Relaxed crystal structures

Fe2Si3 (P-3m1), relaxed in r2SCAN:
{"group": "P-3m1", "cell": {"a": 3.807, "c": 4.634}, "sites": [["Fe", "2d", "1/3", "2/3", 0.1513], ["Si", "1a", 0, 0, 0], ["Si", "2d", "1/3", "2/3", 0.6417]]}

Fe2Si3 (P-3m1), relaxed in PBEsol:
{"group": "P-3m1", "cell": {"a": 3.808, "c": 4.635}, "sites": [["Fe", "2d", "1/3", "2/3", 0.1508], ["Si", "1a", 0, 0, 0], ["Si", "2d", "1/3", "2/3", 0.6416]]}
